Relaxed surfaces of CaOLi4 (I4/mmm)

Miller indices refer to the conventional cell with roughly a = 3.4 Å, c = 57.9 Å. A slab's termination, or an adsorbate's site, needn't be the most stable one. Unless it was free, the lattice is the bulk crystal's, which may come from another functional.

A (001) slab (3 Ca, 12 Li and 3 O atoms), relaxed in r2SCAN with the first 11 atoms held:
18
Lattice="3.3864 0 0 0 3.3864 0 0 0 42.1268" pbc="T T F"
Li 1.693 1.693 13.07
Li 0 0 14.933
Li 1.693 1.693 16.767
Li 0 0 18.614
Li 1.693 1.693 20.448
Li 0 0 22.311
Li 1.693 1.693 24.129
Li 0 0 25.977
Li 1.693 1.693 27.871
Ca 0 0 29.843
O 1.693 1.693 29.849
Li 0 0 7.526
Li 1.693 1.693 9.447
Li 0 0 11.268
O 0 0 32.228
Ca 1.693 1.693 32.232
Ca 0 0 34.6
O 1.693 1.693 34.569

A (001) slab (3 Ca, 12 Li and 3 O atoms), relaxed in r2SCAN with the first 11 atoms held:
18
Lattice="3.3864 0 0 0 3.3864 0 0 0 42.2513" pbc="T T F"
Li 1.693 1.693 13.025
Li 0 0 14.872
Li 1.693 1.693 16.706
Li 0 0 18.569
Li 1.693 1.693 20.387
Li 0 0 22.234
Li 1.693 1.693 24.129
Ca 0 0 26.101
O 1.693 1.693 26.107
O 0 0 28.488
Ca 1.693 1.693 28.488
Li 0 0 7.523
Li 1.693 1.693 9.429
Li 0 0 11.226
Ca 0 0 30.875
O 1.693 1.693 30.867
Li 1.693 1.693 32.826
Li 0 0 34.698

A (110) slab (15 Ca, 60 Li and 15 O atoms), relaxed in r2SCAN:
90
Lattice="4.7891 0 0 -2.3946 29.0792 0 0 0 24.5982" pbc="T T F"
Li 0 4.158 7.294
Li 2.395 24.921 7.294
Ca 0 0 7.524
Ca 2.395 2.288 7.537
Li 0 8.065 7.462
Li 2.395 21.014 7.462
Ca 0 26.792 7.537
O 2.395 0 7.586
O 0 2.313 7.574
Li 2.395 6.209 7.595
Li 0 11.735 7.597
Li 2.395 13.604 7.639
Li 0 15.475 7.639
Li 2.395 17.344 7.597
Li 0 22.87 7.595
O 2.395 26.767 7.574
Li 2.395 9.903 7.679
Li 0 19.176 7.679
Li 0 6.201 9.763
Li 2.395 22.878 9.763
O 0 0 9.908
Ca 2.395 0 9.93
Ca 0 2.389 9.9
O 2.395 2.38 9.885
Li 2.395 4.338 9.857
Li 2.395 8.049 9.925
Li 0 9.827 9.866
Li 2.395 11.774 9.938
Li 0 13.579 9.904
Li 2.395 15.5 9.904
Li 0 17.305 9.938
Li 2.395 19.252 9.866
Li 0 21.03 9.925
Li 0 24.741 9.857
O 0 26.699 9.885
Ca 2.395 26.69 9.9
Ca 0 0 12.299
O 2.395 0 12.299
O 0 2.388 12.299
Ca 2.395 2.4 12.299
Li 0 4.375 12.299
Li 2.395 6.202 12.299
Li 0 7.982 12.299
Li 2.395 9.875 12.299
Li 0 11.703 12.299
Li 2.395 13.649 12.299
Li 0 15.43 12.299
Li 2.395 17.377 12.299
Li 0 19.204 12.299
Li 2.395 21.098 12.299
Li 0 22.877 12.299
Li 2.395 24.704 12.299
Ca 0 26.679 12.299
O 2.395 26.691 12.299
O 0 0 14.69
Ca 2.395 0 14.668
Ca 0 2.389 14.699
O 2.395 2.38 14.713
Li 2.395 4.338 14.741
Li 2.395 8.049 14.673
Li 0 9.827 14.732
Li 2.395 11.774 14.66
Li 0 13.579 14.694
Li 2.395 15.5 14.694
Li 0 17.305 14.66
Li 2.395 19.252 14.732
Li 0 21.03 14.673
Li 0 24.741 14.741
O 0 26.699 14.713
Ca 2.395 26.69 14.699
Li 0 6.201 14.836
Li 2.395 22.878 14.836
Li 2.395 9.903 16.919
Li 0 19.176 16.919
O 2.395 0 17.012
O 0 2.313 17.024
Li 2.395 6.209 17.004
Li 0 11.735 17.001
Li 2.395 13.604 16.959
Li 0 15.475 16.959
Li 2.395 17.344 17.001
Li 0 22.87 17.004
O 2.395 26.767 17.024
Ca 0 0 17.074
Ca 2.395 2.288 17.061
Li 0 8.065 17.136
Li 2.395 21.014 17.136
Ca 0 26.792 17.061
Li 0 4.158 17.305
Li 2.395 24.921 17.305

A (112) slab (15 Ca, 60 Li and 15 O atoms), relaxed in r2SCAN with the first 34 atoms held:
90
Lattice="4.7891 0 0 0 29.1776 0 0 0 26.8007" pbc="T T F"
Li 0 24.44 11.26
O 0 26.412 11.423
Ca 2.395 26.406 11.422
Ca 0 28.785 11.618
O 2.395 28.785 11.618
O 0 1.98 11.813
Ca 2.395 1.986 11.814
Li 0 3.951 11.976
Li 2.395 5.839 12.131
Li 0 7.681 12.283
Li 2.395 9.493 12.432
Li 0 11.349 12.585
Li 2.395 13.177 12.736
Li 0 15.018 12.887
Li 2.395 16.846 13.038
Li 0 18.702 13.191
Li 2.395 20.514 13.34
Li 0 22.356 13.491
Li 2.395 24.244 13.647
Ca 0 26.209 13.809
O 2.395 26.215 13.809
O 0 28.588 14.005
Ca 2.395 28.588 14.005
Ca 0 1.789 14.2
O 2.395 1.783 14.2
Li 2.395 3.755 14.362
Li 0 5.643 14.518
Li 2.395 7.484 14.669
Li 0 9.296 14.819
Li 2.395 11.153 14.971
Li 0 12.981 15.122
Li 2.395 14.821 15.274
Li 0 16.649 15.424
Li 2.395 18.506 15.577
Li 0 7.744 7.592
Li 2.395 9.849 7.784
Li 0 11.655 7.909
Li 2.395 13.508 8.096
Li 0 15.372 8.191
Li 2.395 17.236 8.347
Li 0 19.068 8.544
Li 2.395 20.921 8.549
Li 2.395 24.849 8.69
Li 0 22.778 8.837
Ca 0 26.693 9.08
O 2.395 26.672 9.113
Ca 2.395 28.988 9.235
Li 2.395 3.999 9.323
O 0 28.98 9.301
Ca 0 2.1 9.454
O 2.395 2.117 9.492
Li 2.395 7.722 9.802
Li 0 5.942 9.939
Li 0 9.573 9.977
Li 2.395 11.504 10.223
Li 0 13.338 10.331
Li 2.395 15.218 10.495
Li 0 17.021 10.644
Li 2.395 18.932 10.763
Li 0 20.705 10.964
Li 2.395 22.589 11.004
Li 0 20.307 15.711
Li 2.395 22.187 15.987
Li 0 24.065 16.072
O 0 26.021 16.212
Ca 2.395 26.013 16.199
Ca 0 28.396 16.368
O 2.395 28.394 16.388
O 0 1.59 16.609
Ca 2.395 1.596 16.592
Li 0 3.56 16.811
Li 0 7.292 16.876
Li 2.395 5.443 17.028
Li 2.395 9.025 17.243
Li 0 10.946 17.284
Li 2.395 12.798 17.4
Li 0 14.631 17.568
Li 2.395 16.469 17.719
Li 0 18.304 17.831
Li 2.395 20.113 18.095
Li 0 22.001 18.157
O 2.395 25.891 18.519
Li 2.395 24.026 18.635
Ca 0 25.914 18.56
O 0 28.198 18.703
Ca 2.395 28.193 18.765
Ca 0 1.299 18.939
O 2.395 1.321 18.899
Li 0 5.287 19.221
Li 2.395 3.123 19.338

A (001) slab (3 Ca, 12 Li and 3 O atoms), relaxed in RPBE with the first 12 atoms held:
18
Lattice="3.4624 0 0 0 3.4624 0 0 0 41.2361" pbc="T T F"
Li 0 0 11.105
Li 1.731 1.731 12.839
Li 0 0 14.592
Li 1.731 1.731 16.304
Li 0 0 18.068
Li 1.731 1.731 19.78
Li 0 0 21.534
Li 1.731 1.731 23.268
Li 0 0 25.01
Li 1.731 1.731 26.862
Ca 0 0 28.867
O 1.731 1.731 28.873
Li 0 0 7.554
Li 1.731 1.731 9.38
O 0 0 31.298
Ca 1.731 1.731 31.305
Ca 0 0 33.706
O 1.731 1.731 33.682

A (001) slab with N added as an adsorbate (12 Ca, 48 Li, 1 N and 12 O atoms), relaxed in RPBE with the first 64 atoms held:
73
Lattice="6.9248 0 0 0 6.9248 0 0 0 41.2361" pbc="T T F"
Ca 0 0 6.28
Ca 3.462 0 6.28
O 1.731 1.731 6.304
O 5.194 1.731 6.304
Ca 0 3.462 6.28
Ca 3.462 3.462 6.28
O 1.731 5.194 6.304
O 5.194 5.194 6.304
O 0 0 8.688
O 3.462 0 8.688
Ca 1.731 1.731 8.681
Ca 5.194 1.731 8.681
O 0 3.462 8.688
O 3.462 3.462 8.688
Ca 1.731 5.194 8.681
Ca 5.194 5.194 8.681
Ca 0 0 11.119
Ca 3.462 0 11.119
O 1.731 1.731 11.113
O 5.194 1.731 11.113
Ca 0 3.462 11.119
Ca 3.462 3.462 11.119
O 1.731 5.194 11.113
O 5.194 5.194 11.113
Li 1.731 1.731 13.124
Li 5.194 1.731 13.124
Li 1.731 5.194 13.124
Li 5.194 5.194 13.124
Li 0 0 14.976
Li 3.462 0 14.976
Li 0 3.462 14.976
Li 3.462 3.462 14.976
Li 1.731 1.731 16.719
Li 5.194 1.731 16.719
Li 1.731 5.194 16.719
Li 5.194 5.194 16.719
Li 0 0 18.453
Li 3.462 0 18.453
Li 0 3.462 18.453
Li 3.462 3.462 18.453
Li 1.731 1.731 20.206
Li 5.194 1.731 20.206
Li 1.731 5.194 20.206
Li 5.194 5.194 20.206
Li 0 0 21.918
Li 3.462 0 21.918
Li 0 3.462 21.918
Li 3.462 3.462 21.918
Li 1.731 1.731 23.682
Li 5.194 1.731 23.682
Li 1.731 5.194 23.682
Li 5.194 5.194 23.682
Li 0 0 25.394
Li 3.462 0 25.394
Li 0 3.462 25.394
Li 3.462 3.462 25.394
Li 1.731 1.731 27.147
Li 5.194 1.731 27.147
Li 1.731 5.194 27.147
Li 5.194 5.194 27.147
Li 0 0 28.881
Li 3.462 0 28.881
Li 0 3.462 28.881
Li 3.462 3.462 28.881
Li 5.193 1.738 30.637
Li 1.738 5.193 30.637
Li 1.733 1.733 30.66
Li 5.198 5.198 30.876
Li 0.385 0.385 32.634
Li 3.076 0.385 32.639
N 1.731 1.731 32.552
Li 0.385 3.076 32.639
Li 3.076 3.076 32.642

A (001) slab (12 Ca, 48 Li and 12 O atoms), relaxed in RPBE with the first 64 atoms held:
72
Lattice="6.9248 0 0 0 6.9248 0 0 0 41.2361" pbc="T T F"
Ca 0 0 6.28
Ca 3.462 0 6.28
O 1.731 1.731 6.304
O 5.194 1.731 6.304
Ca 0 3.462 6.28
Ca 3.462 3.462 6.28
O 1.731 5.194 6.304
O 5.194 5.194 6.304
O 0 0 8.688
O 3.462 0 8.688
Ca 1.731 1.731 8.681
Ca 5.194 1.731 8.681
O 0 3.462 8.688
O 3.462 3.462 8.688
Ca 1.731 5.194 8.681
Ca 5.194 5.194 8.681
Ca 0 0 11.119
Ca 3.462 0 11.119
O 1.731 1.731 11.113
O 5.194 1.731 11.113
Ca 0 3.462 11.119
Ca 3.462 3.462 11.119
O 1.731 5.194 11.113
O 5.194 5.194 11.113
Li 1.731 1.731 13.124
Li 5.194 1.731 13.124
Li 1.731 5.194 13.124
Li 5.194 5.194 13.124
Li 0 0 14.976
Li 3.462 0 14.976
Li 0 3.462 14.976
Li 3.462 3.462 14.976
Li 1.731 1.731 16.719
Li 5.194 1.731 16.719
Li 1.731 5.194 16.719
Li 5.194 5.194 16.719
Li 0 0 18.453
Li 3.462 0 18.453
Li 0 3.462 18.453
Li 3.462 3.462 18.453
Li 1.731 1.731 20.206
Li 5.194 1.731 20.206
Li 1.731 5.194 20.206
Li 5.194 5.194 20.206
Li 0 0 21.918
Li 3.462 0 21.918
Li 0 3.462 21.918
Li 3.462 3.462 21.918
Li 1.731 1.731 23.682
Li 5.194 1.731 23.682
Li 1.731 5.194 23.682
Li 5.194 5.194 23.682
Li 0 0 25.394
Li 3.462 0 25.394
Li 0 3.462 25.394
Li 3.462 3.462 25.394
Li 1.731 1.731 27.147
Li 5.194 1.731 27.147
Li 1.731 5.194 27.147
Li 5.194 5.194 27.147
Li 0 0 28.881
Li 3.462 0 28.881
Li 0 3.462 28.881
Li 3.462 3.462 28.881
Li 1.731 1.731 30.632
Li 5.194 1.732 30.63
Li 1.732 5.194 30.63
Li 5.194 5.194 30.645
Li 0.009 0.009 32.452
Li 3.454 0.009 32.452
Li 0.009 3.454 32.452
Li 3.453 3.453 32.452
